Relaxed surfaces of Bi2Mg4O9 (P-3c1)

Miller indices refer to the conventional cell with roughly a = 5.3 Å, c = 14.3 Å. A slab's termination, or an adsorbate's site, needn't be the most stable one. Unless it was free, the lattice is the bulk crystal's, which may come from another functional.

A (10-10) slab (12 Bi, 24 Mg and 54 O atoms), relaxed in PBEsol:
90
Lattice="5.3013 0 0 0 14.2295 0 0 0 27.0579" pbc="T T F"
O 3.61 5.953 7.241
O 1.692 13.067 7.241
O 4.074 1.305 7.332
O 1.227 8.419 7.332
O 1.967 3.443 7.559
O 3.334 10.557 7.559
Mg 0.156 2.722 7.706
Mg 5.258 6.888 7.661
Mg 5.146 9.837 7.706
Mg 0.043 14.003 7.661
O 0.907 1.171 8.821
Bi 2.751 5.086 8.836
O 4.395 8.285 8.821
Bi 2.551 12.2 8.836
Bi 2.819 1.963 8.882
Bi 2.482 9.078 8.882
O 4.328 3.574 9.009
O 0.973 10.689 9.009
O 0.851 5.901 9.082
O 4.451 13.015 9.082
O 1.943 3.549 10.247
O 3.358 10.664 10.247
Mg 0.054 0.227 10.526
Mg 0.091 4.466 10.501
O 3.738 5.91 10.487
Mg 5.248 7.342 10.526
Mg 5.211 11.581 10.501
O 1.564 13.025 10.487
O 3.546 1.181 10.639
O 1.755 8.296 10.639
O 0.83 5.93 11.84
O 4.471 13.044 11.84
O 1.11 1.199 11.96
Mg 2.679 2.685 11.965
Mg 2.653 6.848 11.983
O 4.191 8.313 11.96
Mg 2.623 9.8 11.965
Mg 2.648 13.963 11.983
O 4.548 3.558 12.165
O 0.753 10.672 12.165
O 3.434 1.187 13.375
O 1.868 8.302 13.375
Bi 0.018 2.003 13.511
O 1.602 3.557 13.529
Bi 0.018 5.112 13.547
Bi 5.283 9.117 13.511
O 3.699 10.672 13.529
Bi 5.283 12.227 13.547
O 3.434 5.927 13.683
O 1.868 13.042 13.683
O 4.548 3.557 14.893
O 0.753 10.672 14.893
Mg 2.653 0.267 15.075
Mg 2.679 4.43 15.092
O 1.11 5.916 15.098
Mg 2.648 7.382 15.075
Mg 2.623 11.545 15.092
O 4.191 13.031 15.098
O 0.83 1.185 15.218
O 4.471 8.3 15.218
O 3.546 5.933 16.419
O 1.755 13.048 16.419
Mg 0.054 6.888 16.532
Mg 5.248 14.002 16.532
O 3.738 1.204 16.571
Mg 0.091 2.649 16.556
O 1.564 8.319 16.571
Mg 5.211 9.763 16.556
O 1.943 3.566 16.811
O 3.358 10.681 16.811
O 0.851 1.214 17.976
O 4.328 3.541 18.049
O 4.451 8.329 17.976
O 0.973 10.656 18.049
Bi 2.751 2.029 18.221
Bi 2.819 5.152 18.176
O 0.907 5.944 18.237
Bi 2.551 9.144 18.221
Bi 2.482 12.267 18.176
O 4.395 13.059 18.237
Mg 5.258 0.226 19.397
Mg 0.156 4.393 19.352
Mg 0.043 7.341 19.397
Mg 5.146 11.508 19.352
O 1.967 3.672 19.499
O 3.334 10.787 19.499
O 4.074 5.81 19.726
O 1.227 12.925 19.726
O 3.61 1.162 19.817
O 1.692 8.277 19.817

A (10-14) slab (16 Bi, 32 Mg and 72 O atoms), relaxed in PBEsol:
120
Lattice="5.3013 0 0 0 23.2321 0 0 0 25.7449" pbc="T T F"
O 1.494 2.662 7.251
O 3.753 6.738 7.293
O 3.737 14.412 7.286
O 4.533 1.494 8.041
O 4.484 17.137 7.971
O 0.855 5.543 8.137
O 0.743 13.137 8.114
O 0.727 21.05 8.106
O 4.659 9.442 8.24
Mg 0.126 3.679 8.374
Bi 5.275 7.418 8.438
Mg 5.21 15.207 8.401
Bi 5.245 19.088 8.407
Mg 5.28 11.348 8.621
Mg 0.038 23.017 8.588
Bi 2.686 2 8.697
Bi 2.621 13.602 8.724
Mg 2.684 5.928 8.82
Mg 2.757 17.429 9.028
O 1.899 0.06 9.138
O 3.506 4.017 9.142
O 1.877 7.944 9.145
Mg 2.842 9.686 9.104
O 3.409 11.704 9.15
O 3.315 19.484 9.063
Mg 2.483 21.332 9.107
O 1.798 15.643 9.174
O 1.102 2.914 10.044
O 1.061 18.375 10.009
O 4.169 22.236 10.016
O 4.258 6.829 10.137
O 1.167 10.696 10.09
O 4.203 14.546 10.091
O 3.449 1.837 10.829
O 1.844 5.722 10.894
O 1.863 13.46 10.885
O 3.459 17.318 10.927
O 3.432 9.568 11.034
O 1.855 21.15 10.994
Mg 2.621 0.019 11.217
Bi 2.654 3.864 11.23
Mg 2.69 7.599 11.23
Mg 2.607 19.251 11.215
Mg 2.689 11.602 11.255
Bi 2.645 15.436 11.293
Mg 5.295 2.289 11.653
Mg 0.005 6.139 11.741
Bi 0.062 9.896 11.662
Mg 0.009 13.877 11.694
Mg 0.003 17.751 11.725
Bi 5.249 21.55 11.663
O 0.728 0.344 11.983
O 4.531 4.246 12
O 4.578 11.97 12.014
O 0.769 15.865 12.022
O 4.45 19.687 12.01
O 0.878 8.082 12.1
O 1.574 3.12 12.837
O 1.559 18.666 12.846
O 3.682 22.507 12.845
O 3.728 7.053 12.908
O 1.619 10.897 12.9
O 3.742 14.739 12.899
O 4.423 2.091 13.644
O 0.771 5.927 13.744
O 0.852 13.718 13.735
O 4.532 17.54 13.722
O 0.723 21.435 13.731
O 4.573 9.829 13.761
Mg 5.296 4.034 14.004
Mg 5.299 15.653 14.02
Bi 5.24 0.277 14.083
Mg 0.006 7.884 14.091
Bi 0.053 11.855 14.082
Mg 5.293 19.528 14.051
Mg 2.611 2.573 14.515
Bi 2.648 6.308 14.515
Mg 2.68 10.153 14.528
Mg 2.694 14.154 14.53
Bi 2.656 17.968 14.451
Mg 2.613 21.802 14.49
O 1.87 0.604 14.711
O 3.446 12.254 14.751
O 1.842 16.087 14.818
O 3.458 4.451 14.851
O 1.852 8.335 14.916
O 3.438 19.945 14.86
O 1.043 3.343 15.608
O 4.2 7.258 15.701
O 1.132 11.169 15.729
O 4.24 15.03 15.736
O 1.098 18.858 15.654
O 4.135 22.709 15.655
Mg 2.459 0.487 16.641
O 3.424 2.228 16.6
O 1.795 6.155 16.603
O 3.403 10.113 16.607
Mg 2.818 12.072 16.638
O 3.504 17.761 16.571
O 1.892 21.701 16.595
O 1.986 13.92 16.682
Mg 2.544 15.976 16.717
Mg 2.617 4.245 16.925
Bi 2.615 8.173 17.048
Bi 2.681 19.803 17.021
Mg 0.021 22.057 17.124
Mg 5.264 10.387 17.157
Bi 0.026 2.754 17.307
Bi 0.057 14.317 17.338
Mg 0.091 18.197 17.344
Mg 5.175 6.494 17.371
O 0.643 0.731 17.505
O 4.446 4.629 17.608
O 4.574 12.354 17.639
O 4.558 20.268 17.631
O 0.769 8.679 17.704
O 0.817 16.268 17.773
O 1.548 3.435 18.452
O 3.808 7.51 18.494
O 1.564 18.993 18.459

A (11-22) slab (20 Bi, 40 Mg and 90 O atoms), relaxed in PBEsol:
150
Lattice="9.1822 0 0 0 15.1849 0 0 0 27.4961" pbc="T T F"
O 3.124 11.438 7.353
O 6.324 11.757 7.708
O 6.135 9.036 7.816
O 9.085 11.599 7.79
Mg 7.8 10.088 7.89
Bi 0.038 2.722 8.065
Bi 4.724 10.506 8.111
O 1.262 6.106 8.223
O 7.11 6.266 8.349
Mg 1.851 7.964 8.253
O 4.418 5.881 8.385
O 3.596 8.673 8.498
O 9.171 8.659 8.483
Mg 1.647 11.934 8.624
Mg 6.039 4.636 8.825
Mg 2.82 4.89 8.931
Mg 5.414 7.504 8.884
Mg 7.741 12.572 8.945
O 9.116 0.896 9.012
O 4.416 3.509 9.013
O 3.198 0.668 9.256
O 5.891 0.766 9.265
O 7.589 3.324 9.254
O 1.561 3.39 9.251
Bi 8.792 6.563 9.41
Bi 4.601 14.297 9.647
O 2.859 13.191 9.803
Mg 1.417 15.047 9.791
O 7.707 10.734 9.922
O 0.218 13.308 9.891
O 1.769 10.602 10.108
O 4.534 10.683 10.174
O 6.245 13.191 10.224
Mg 7.609 1.348 10.295
Bi 4.511 2.049 10.423
O 1.481 7.873 10.55
Mg 3.19 9.072 10.46
Bi 0.067 9.512 10.575
O 6.147 5.2 10.735
O 7.866 7.89 10.783
O 2.843 5.262 10.932
O 0.039 5.285 10.985
O 4.65 7.749 10.98
Mg 1.478 3.629 11.232
Mg 6.163 11.25 11.213
Mg 3.091 11.72 11.342
Mg 7.627 4.016 11.359
O 6.233 2.41 11.568
O 9.003 2.482 11.588
O 4.583 15.144 11.551
O 3.024 2.373 11.82
O 1.379 15.094 11.817
O 7.835 15.079 11.78
Bi 4.598 5.776 11.896
Bi 0.02 13.357 11.966
Mg 1.511 6.429 12.068
Mg 6.156 14.014 12.285
O 3.083 9.839 12.383
O 4.746 12.367 12.383
O 7.49 12.316 12.456
O 6.331 9.718 12.571
O 9.08 9.678 12.629
O 1.593 12.231 12.665
Mg 3.088 0.501 12.845
Mg 7.649 8.031 12.803
Bi 9.175 1.082 13.089
O 1.58 4.465 13.147
Bi 4.637 8.657 13.062
O 5.963 6.936 13.235
O 3.218 6.975 13.177
O 7.469 4.322 13.401
O 4.733 4.361 13.416
O 0.016 6.859 13.492
Mg 6.087 2.704 13.635
Mg 1.529 10.345 13.665
Mg 7.653 10.771 13.831
Mg 3.096 3.227 13.861
O 9.167 14.257 14.004
O 1.714 1.609 14.095
O 4.45 1.57 14.08
O 7.603 1.466 14.349
O 5.964 14.141 14.319
O 3.219 14.18 14.261
Bi 0.008 4.849 14.408
Bi 4.545 12.459 14.434
Mg 6.094 5.43 14.651
Mg 1.533 13.085 14.693
O 7.59 8.884 14.831
O 0.102 11.438 14.867
O 2.851 11.398 14.925
O 1.692 8.799 15.04
O 4.436 8.749 15.113
O 6.099 11.277 15.113
Mg 3.026 7.102 15.211
Mg 7.671 14.687 15.428
Bi 9.162 7.759 15.53
Bi 4.584 0.155 15.6
O 6.158 3.558 15.676
O 1.348 6.036 15.716
O 7.803 6.022 15.679
O 0.179 3.448 15.908
O 2.949 3.521 15.928
O 4.6 5.972 15.945
Mg 1.555 1.915 16.137
Mg 6.091 9.396 16.154
Mg 7.704 2.302 16.264
Mg 3.019 9.866 16.283
O 9.143 0.646 16.511
O 4.532 13.367 16.516
O 6.339 0.669 16.564
O 1.316 13.226 16.713
O 3.035 0.731 16.761
Bi 9.115 11.604 16.921
O 7.701 13.243 16.946
Mg 5.992 12.044 17.036
Bi 4.671 3.882 17.073
Mg 1.573 4.583 17.201
O 2.937 7.925 17.272
O 4.648 10.433 17.322
O 7.413 10.514 17.388
O 8.964 7.808 17.605
O 1.475 10.382 17.574
Mg 7.765 6.068 17.705
O 6.323 7.925 17.693
Bi 4.581 6.818 17.849
Bi 0.39 14.553 18.087
O 7.621 2.541 18.245
O 1.593 2.606 18.243
O 3.292 5.165 18.231
O 5.984 5.263 18.24
O 4.766 2.422 18.484
O 0.066 5.035 18.484
Mg 6.362 1.041 18.565
Mg 1.441 8.544 18.551
Mg 3.768 13.612 18.612
Mg 3.143 1.295 18.671
Mg 7.535 9.182 18.872
O 5.587 12.443 18.998
O 0.011 12.457 19.013
O 4.765 0.05 19.111
O 2.072 14.85 19.147
Mg 7.332 13.152 19.243
O 7.92 15.01 19.273
Bi 9.144 3.209 19.431
Bi 4.459 10.61 19.385
Mg 1.382 11.028 19.606
O 0.097 9.517 19.706
O 3.047 12.08 19.68
O 2.858 9.359 19.788
O 6.058 9.678 20.144

A (11-23) slab (20 Bi, 40 Mg and 90 O atoms), relaxed in PBEsol:
150
Lattice="9.1822 0 0 4.5911 16.3007 0 0 0 25.7922" pbc="T T F"
Bi 4.712 5.539 7.266
Mg 7.903 16.209 7.703
O 4.617 3.589 7.915
O 6.034 8.953 7.872
Mg 6.33 10.865 7.882
O 7.684 14.323 7.876
O 1.341 3.39 8.129
O 7.818 3.379 8.135
O 2.778 8.882 8.054
O 10.831 14.29 8.07
O 7.511 0.663 8.208
O 9.233 8.668 8.228
O 10.652 11.604 8.15
Mg 12.269 12.734 8.186
Bi 9.203 1.748 8.285
O 9.092 6.222 8.31
Mg 10.766 7.289 8.287
O 4.403 14.193 8.309
O 1.58 0.397 8.399
O 4.823 0.746 8.44
Mg 7.541 7.644 8.448
Mg 6.072 2.363 8.473
O 3.054 5.899 8.525
O 6.218 6.125 8.514
O 4.552 11.331 8.526
O 7.941 11.489 8.534
Bi 9.241 13.087 8.509
Mg 3.069 3.84 9.232
Bi 4.418 9.121 9.187
Mg 10.491 9.927 9.227
Mg 6.063 14.673 9.258
Mg 12.196 15.251 9.373
Bi 9.123 4.545 9.46
O 9.247 2.275 10.289
O 10.805 7.753 10.272
O 12.229 13.183 10.251
Bi 4.665 0.459 10.479
O 3.256 2.174 10.502
O 5.996 2.204 10.532
Mg 6.106 5.967 10.501
O 7.456 7.635 10.481
Mg 7.687 11.4 10.545
O 6.292 13.039 10.467
O 1.653 4.746 10.644
O 4.684 7.604 10.551
O 3.177 10.231 10.609
O 5.954 10.211 10.563
O 9.075 13.057 10.558
O 7.51 15.648 10.635
O 4.754 15.708 10.627
O 4.435 4.785 10.688
Mg 3.049 6.344 10.686
Bi 4.592 11.898 10.734
Mg 1.596 1.012 10.829
O 7.644 4.634 10.903
O 9.215 10.093 10.934
O 10.828 15.537 10.93
Bi 9.199 7.989 11.519
Mg 7.706 2.622 11.613
Mg 10.722 13.537 11.642
Mg 6.113 8.555 11.827
Mg 7.67 13.943 11.855
Bi 4.605 3.183 11.955
O 4.615 1.039 12.586
O 6.171 6.48 12.552
O 7.626 11.903 12.586
Mg 1.496 4.681 12.729
O 2.863 6.316 12.747
Mg 3.016 10.068 12.668
O 10.894 11.789 12.744
Bi 4.571 15.459 12.67
O 1.385 0.86 12.832
O 7.831 0.907 12.78
O 9.325 6.346 12.78
O 4.449 11.686 12.786
O 6.319 3.519 13.045
O 9.04 3.489 13.012
O 10.533 8.928 13.012
O 7.797 8.975 12.96
O 12.061 14.347 13.048
O 9.324 14.45 13.006
Mg 7.687 5.155 13.063
Bi 9.202 10.677 13.122
Mg 10.757 16.068 13.125
O 3.011 3.355 13.241
O 4.567 8.796 13.206
O 6.148 14.233 13.206
Bi 4.578 6.652 13.837
Mg 6.103 12.193 13.937
Mg 3.069 1.28 13.965
Mg 12.234 12.599 14.15
Mg 10.659 7.213 14.18
Bi 9.165 1.847 14.273
O 1.538 5.201 14.889
O 12.127 10.599 14.862
O 4.558 16.043 14.858
Mg 7.587 8.823 14.963
Mg 6.133 3.492 15.107
O 4.748 5.05 15.104
O 7.529 5.089 15.148
Bi 9.182 14.238 15.059
O 4.498 2.231 15.241
O 9.02 10.428 15.166
O 6.263 10.488 15.157
O 4.698 13.079 15.234
Mg 6.086 14.736 15.247
O 7.82 15.925 15.229
O 10.596 15.905 15.183
O 1.726 2.2 15.311
Mg 3.076 3.869 15.292
O 3.186 7.632 15.26
O 5.926 7.661 15.29
Bi 4.517 9.377 15.313
O 7.481 13.097 15.325
O 7.559 2.082 15.521
O 9.117 7.561 15.503
O 10.726 12.953 15.541
Bi 9.241 5.291 16.332
Mg 10.76 10.885 16.42
Mg 7.71 11.463 16.534
Bi 4.764 0.714 16.605
Mg 6.113 5.995 16.56
Mg 12.464 16.209 16.565
Mg 1.641 2.192 17.344
O 2.964 3.71 17.279
O 6.128 3.937 17.267
Mg 3.11 7.472 17.319
Bi 4.532 13.049 17.283
O 5.832 14.647 17.258
O 9.221 14.805 17.266
O 4.359 9.089 17.352
O 7.602 9.438 17.393
Mg 7.599 2.546 17.505
O 9.273 3.614 17.482
Bi 9.161 8.087 17.507
O 9.37 11.943 17.483
O 9.131 1.167 17.564
O 10.853 9.172 17.584
Mg 10.687 13.402 17.606
O 12.304 14.532 17.642
O 6.404 0.953 17.738
O 7.841 6.446 17.663
O 10.546 6.456 17.657
O 12.124 11.846 17.722
O 3.148 0.882 17.92
O 4.566 6.246 17.877
O 6.09 11.813 17.916
Mg 7.443 15.271 17.91
Mg 5.87 9.927 18.089
Bi 4.47 4.296 18.526

A (01-12) slab (12 Bi, 24 Mg and 54 O atoms), relaxed in PBEsol:
90
Lattice="5.3013 0 0 0 16.9349 0 0 0 24.5047" pbc="T T F"
O 0.685 2.654 7.233
O 0.815 8.233 7.231
O 1.965 11.121 7.233
O 1.836 16.701 7.231
O 1.708 5.59 7.326
O 0.942 14.058 7.326
Bi 2.514 1.815 7.569
Bi 0.136 10.282 7.569
Mg 0.09 4.569 7.693
Mg 2.594 7.31 7.653
Mg 2.561 13.037 7.693
Mg 0.056 15.778 7.653
O 4.227 0.489 8.296
O 3.705 3.373 8.309
O 4.201 6.142 8.307
O 3.725 8.957 8.296
O 4.247 11.84 8.309
O 3.751 14.61 8.307
Mg 2.594 4.988 9.118
Mg 0.056 13.456 9.118
Mg 5.243 2.08 9.185
Bi 5.301 7.649 9.202
Mg 2.709 10.547 9.185
Bi 2.651 16.116 9.202
O 1.859 1.276 9.522
O 0.792 9.743 9.522
O 0.793 4.046 9.566
O 1.893 6.971 9.635
O 1.858 12.514 9.566
O 0.758 15.438 9.635
O 4.466 2.255 11.095
O 3.384 5.062 11.069
O 4.482 7.917 11.085
O 3.486 10.723 11.095
O 4.568 13.53 11.069
O 3.47 16.385 11.085
Mg 2.611 1.416 11.442
Bi 5.266 4.307 11.425
Mg 0.039 9.884 11.442
Bi 2.686 12.774 11.425
Mg 2.653 7.017 11.503
Mg 5.299 15.484 11.503
O 1.053 0.16 12.206
O 1.598 8.627 12.206
O 1.534 2.989 12.252
O 1.053 5.818 12.299
O 1.117 11.457 12.252
O 1.598 14.286 12.299
Mg 5.299 7.429 13.001
Mg 2.653 15.896 13.001
Bi 5.266 1.672 13.08
Mg 2.611 4.562 13.062
Bi 2.686 10.139 13.08
Mg 0.039 13.029 13.062
O 3.384 0.916 13.436
O 4.466 3.723 13.41
O 3.47 6.529 13.42
O 4.568 9.383 13.436
O 3.486 12.19 13.41
O 4.482 14.996 13.42
O 0.793 1.932 14.939
O 0.758 7.475 14.87
O 1.858 10.4 14.939
O 1.893 15.943 14.87
O 1.859 4.702 14.982
O 0.792 13.17 14.982
Mg 5.243 3.898 15.32
Bi 2.651 6.797 15.303
Mg 2.709 12.366 15.32
Bi 5.301 15.264 15.303
Mg 2.594 0.99 15.386
Mg 0.056 9.458 15.386
O 3.705 2.606 16.196
O 4.227 5.489 16.208
O 3.751 8.303 16.198
O 4.247 11.073 16.196
O 3.725 13.956 16.208
O 4.201 16.771 16.198
Mg 0.09 1.409 16.812
Mg 2.561 9.876 16.812
Bi 2.514 4.163 16.936
Mg 0.056 7.135 16.852
Bi 0.136 12.631 16.936
Mg 2.594 15.603 16.852
O 1.708 0.388 17.179
O 0.942 8.855 17.179
O 0.685 3.324 17.271
O 1.836 6.212 17.274
O 1.965 11.792 17.271
O 0.815 14.68 17.274

A (0001) slab (4 Bi, 8 Mg and 18 O atoms), relaxed in PBEsol:
30
Lattice="5.3013 0 0 -2.6507 4.5911 0 0 0 28.2034" pbc="T T F"
Mg 0 3.061 7.84
O 1.82 0.148 8.129
O 4.263 1.502 8.129
O 1.869 2.941 8.129
Bi 0 0 9.008
Mg 2.651 1.53 9.464
O 3.706 0 10.528
O 0.798 1.382 10.528
O -1.853 3.209 10.528
Mg 0 3.061 11.461
Bi 0 0 12.092
O -0.815 1.704 12.914
O 1.582 3.033 12.914
O -0.767 4.445 12.914
Mg 2.651 1.53 13.842
Mg 0 3.061 14.361
O 3.418 0.146 15.289
O 1.068 1.558 15.289
O 3.466 2.887 15.289
Bi 0 0 16.112
Mg 2.651 1.53 16.743
O 1.596 0 17.675
O -0.798 1.382 17.675
O 1.853 3.209 17.675
Mg 0 3.061 18.739
Bi 0 0 19.195
O 0.781 1.65 20.075
O -1.612 3.089 20.075
O 0.831 4.443 20.075
Mg 2.651 1.53 20.364

A (10-15) slab (20 Bi, 40 Mg and 90 O atoms), relaxed in PBEsol with the first 59 atoms held:
150
Lattice="5.3013 0 0 2.6507 27.008 0 0 0 27.4641" pbc="T T F"
Bi 2.651 2.542 11.393
O 7.129 22.128 11.374
Mg 5.301 0.885 11.624
O 3.411 8.244 11.609
Mg 2.651 6.324 11.685
O 6.369 17.091 11.695
O 3.437 25.984 11.768
O 1.864 12.115 11.994
Mg 5.301 4.767 12.078
Mg 2.651 10.207 12.138
O 4.234 21.009 12.068
O 4.541 2.848 12.153
Bi 5.301 8.549 12.37
O 3.474 15.972 12.388
O 6.379 24.826 12.486
O 0.823 6.673 12.584
Bi 2.651 14.095 12.602
Mg 5.301 12.438 12.833
O 7.192 19.797 12.819
O 1.583 1.636 12.904
Mg 2.651 17.877 12.894
O 4.515 10.529 12.977
O 3.437 23.668 13.204
O 3.718 5.554 13.277
Mg 5.301 16.32 13.287
Mg 2.651 21.76 13.348
O 6.061 14.4 13.362
O 4.478 0.517 13.598
Bi 5.301 20.102 13.579
O 1.573 9.371 13.695
O 4.478 18.226 13.793
Bi 2.651 25.648 13.812
O 0.76 4.342 14.028
Mg 5.301 23.991 14.043
Mg 5.301 2.422 14.103
O 3.718 13.189 14.113
O 6.088 22.082 14.187
O 4.515 8.213 14.413
Mg 2.651 0.865 14.497
O 6.885 17.107 14.487
Mg 5.301 6.304 14.557
O 4.541 25.953 14.572
Bi 2.651 4.647 14.788
O 6.124 12.07 14.807
O 3.728 20.924 14.905
O 3.474 2.771 15.002
Bi 5.301 10.193 15.021
O 4.541 15.895 15.238
Mg 2.651 8.536 15.252
Mg 5.301 13.975 15.313
O 6.885 24.742 15.323
O 1.864 6.627 15.396
O 6.088 19.766 15.623
O 1.067 1.652 15.696
Mg 2.651 12.418 15.706
O 3.411 10.498 15.781
Mg 5.301 17.857 15.767
Bi 2.651 16.2 15.998
O 4.478 23.623 16.017
O 1.496 1.784 7.287
O 3.75 5.774 7.7
Bi 2.632 22.049 7.663
O 3.387 24.002 7.672
O 4.57 0.597 7.954
Mg 2.729 25.821 8.292
Mg 5.416 2.65 8.519
O 0.836 4.539 8.454
O 3.786 13.301 8.503
O 6.079 22.438 8.45
Mg 5.159 24.146 8.621
Bi 2.709 0.991 8.672
Bi 5.254 6.386 8.917
O 4.637 8.41 8.858
O 6.824 17.224 8.864
O 4.58 26.077 8.908
Mg 2.679 4.839 9.168
O 6.038 12.083 9.186
O 3.505 2.936 9.304
O 3.49 21.282 9.366
Mg 5.24 10.285 9.471
O 1.869 6.836 9.632
O 4.46 16.026 9.622
Mg 2.812 8.591 9.738
Mg 5.188 14.143 9.718
O 6.856 24.991 9.683
Bi 2.598 12.487 9.888
O 1.109 1.741 10.099
O 3.38 10.539 10.071
Bi 5.341 17.871 10.111
O 6.077 19.797 10.074
Mg 5.289 21.675 10.257
Mg 2.623 16.356 10.359
O 4.237 5.618 10.534
O 1.799 14.44 10.525
O 4.57 23.721 10.488
O 3.46 0.604 10.774
Mg 2.627 20.194 10.821
O 1.109 9.469 10.88
O 3.446 18.316 10.86
Mg 5.315 25.738 10.964
Bi 2.644 23.984 11.142
O 1.84 4.437 11.198
O 4.196 13.263 11.321
O 4.199 5.513 16.084
O 1.818 14.307 16.201
Bi 5.286 21.751 16.174
Mg 2.66 20.015 16.42
Mg 5.33 25.557 16.418
O 3.502 0.388 16.59
O 1.09 9.339 16.573
O 3.456 18.15 16.658
O 1.8 4.328 16.863
O 7.17 22.076 16.934
Mg 2.672 24.042 16.86
Mg 2.662 2.439 16.954
O 4.225 13.165 16.982
O 3.379 8.227 17.321
O 6.402 16.99 17.305
Bi 5.354 0.991 17.462
Bi 2.613 6.253 17.491
O 3.683 25.886 17.528
Mg 2.784 10.136 17.621
O 4.459 2.842 17.709
Mg 5.206 4.669 17.692
O 1.953 11.966 17.823
O 4.203 20.87 17.755
Mg 5.23 8.412 17.923
Mg 2.528 13.992 18.066
O 3.5 15.779 18.103
O 6.39 24.728 18.15
O 0.764 6.667 18.229
O 1.733 1.567 18.501
Bi 5.326 12.299 18.517
O 7.204 19.703 18.528
O 4.55 10.309 18.632
Bi 2.684 17.741 18.745
Mg 2.489 21.612 18.747
O 3.807 5.527 18.913
Mg 5.398 16.128 18.918
O 3.26 23.418 19.012
Mg 5.344 26.971 18.975
Mg 5.339 19.905 19.071
O 6.112 14.187 19.152
O 4.578 0.189 19.287
Mg 2.797 25.488 19.262
O 4.545 18.144 19.445
Bi 5.234 23.694 19.506
O 6.043 21.804 19.845
O 6.851 16.857 20.115
O 4.617 25.484 20.297

A (10-15) slab (20 Bi, 40 Mg and 90 O atoms), relaxed in PBEsol with the first 59 atoms held:
150
Lattice="5.3013 0 0 2.6507 27.008 0 0 0 27.4641" pbc="T T F"
Bi 2.651 2.542 11.393
O 7.129 22.128 11.374
Mg 5.301 0.885 11.624
O 3.411 8.244 11.609
Mg 2.651 6.324 11.685
O 6.369 17.091 11.695
O 3.437 25.984 11.768
O 1.864 12.115 11.994
Mg 5.301 4.767 12.078
Mg 2.651 10.207 12.138
O 4.234 21.009 12.068
O 4.541 2.848 12.153
Bi 5.301 8.549 12.37
O 3.474 15.972 12.388
O 6.379 24.826 12.486
O 0.823 6.673 12.584
Bi 2.651 14.095 12.602
Mg 5.301 12.438 12.833
O 7.192 19.797 12.819
O 1.583 1.636 12.904
Mg 2.651 17.877 12.894
O 4.515 10.529 12.977
O 3.437 23.668 13.204
O 3.718 5.554 13.277
Mg 5.301 16.32 13.287
Mg 2.651 21.76 13.348
O 6.061 14.4 13.362
O 4.478 0.517 13.598
Bi 5.301 20.102 13.579
O 1.573 9.371 13.695
O 4.478 18.226 13.793
Bi 2.651 25.648 13.812
O 0.76 4.342 14.028
Mg 5.301 23.991 14.043
Mg 5.301 2.422 14.103
O 3.718 13.189 14.113
O 6.088 22.082 14.187
O 4.515 8.213 14.413
Mg 2.651 0.865 14.497
O 6.885 17.107 14.487
Mg 5.301 6.304 14.557
O 4.541 25.953 14.572
Bi 2.651 4.647 14.788
O 6.124 12.07 14.807
O 3.728 20.924 14.905
O 3.474 2.771 15.002
Bi 5.301 10.193 15.021
O 4.541 15.895 15.238
Mg 2.651 8.536 15.252
Mg 5.301 13.975 15.313
O 6.885 24.742 15.323
O 1.864 6.627 15.396
O 6.088 19.766 15.623
O 1.067 1.652 15.696
Mg 2.651 12.418 15.706
O 3.411 10.498 15.781
Mg 5.301 17.857 15.767
Bi 2.651 16.2 15.998
O 4.478 23.623 16.017
O 1.513 1.805 7.288
O 3.752 5.771 7.699
Bi 2.631 22.045 7.664
O 3.386 23.996 7.671
O 4.575 0.595 7.956
Mg 2.729 25.816 8.296
O 0.834 4.538 8.447
Mg 5.418 2.648 8.517
O 3.785 13.304 8.503
O 6.079 22.436 8.455
Mg 5.158 24.144 8.624
Bi 2.713 0.989 8.674
Bi 5.254 6.386 8.916
O 4.637 8.409 8.856
O 6.819 17.217 8.863
O 4.58 26.078 8.904
Mg 2.677 4.838 9.168
O 6.038 12.081 9.184
O 3.507 2.936 9.304
O 3.49 21.277 9.366
Mg 5.241 10.282 9.47
O 1.87 6.834 9.632
O 4.461 16.023 9.618
Mg 2.811 8.589 9.738
Mg 5.189 14.144 9.719
O 6.855 24.986 9.683
Bi 2.598 12.486 9.89
O 1.111 1.74 10.097
O 3.38 10.54 10.069
Bi 5.341 17.872 10.112
O 6.079 19.798 10.07
Mg 5.287 21.676 10.27
Mg 2.625 16.358 10.359
O 4.238 5.618 10.533
O 1.799 14.439 10.522
O 4.568 23.721 10.488
O 3.46 0.603 10.772
Mg 2.627 20.194 10.831
O 1.109 9.468 10.879
O 3.444 18.313 10.856
Mg 5.314 25.735 10.967
Bi 2.644 23.986 11.15
O 1.841 4.437 11.196
O 4.196 13.261 11.318
O 4.201 5.509 16.084
O 1.82 14.302 16.196
Bi 5.287 21.754 16.187
Mg 2.661 20.019 16.422
O 3.503 0.407 16.528
Mg 5.321 25.563 16.471
O 1.093 9.335 16.57
O 3.456 18.143 16.651
Mg 2.667 2.419 16.942
O 1.805 4.322 16.863
O 7.187 22.056 16.919
Mg 2.659 24.016 16.851
O 4.227 13.158 16.98
O 3.381 8.221 17.32
O 6.405 16.984 17.302
Bi 5.35 0.94 17.433
O 3.572 25.887 17.434
Bi 2.613 6.249 17.492
Mg 2.788 10.136 17.623
O 4.47 2.812 17.71
Mg 5.206 4.651 17.681
O 4.203 20.844 17.743
O 1.954 11.963 17.821
Mg 5.233 8.413 17.922
Mg 2.53 13.995 18.064
O 3.506 15.775 18.097
O 0.764 6.663 18.229
O 6.363 24.67 18.173
O 1.732 1.552 18.483
Bi 5.328 12.3 18.519
O 7.216 19.693 18.517
O 4.554 10.305 18.633
Bi 2.694 17.744 18.741
Mg 2.503 21.627 18.749
O 3.804 5.501 18.908
Mg 5.401 16.135 18.915
O 3.318 23.423 18.997
Mg 5.352 19.916 19.08
O 6.115 14.189 19.152
Mg 2.781 25.456 19.209
Mg 2.688 0.101 19.278
O 4.594 0.189 19.301
O 4.56 18.137 19.437
Bi 5.257 23.717 19.64
O 6.062 21.753 19.821
O 6.868 16.84 20.109
O 4.523 25.577 20.303
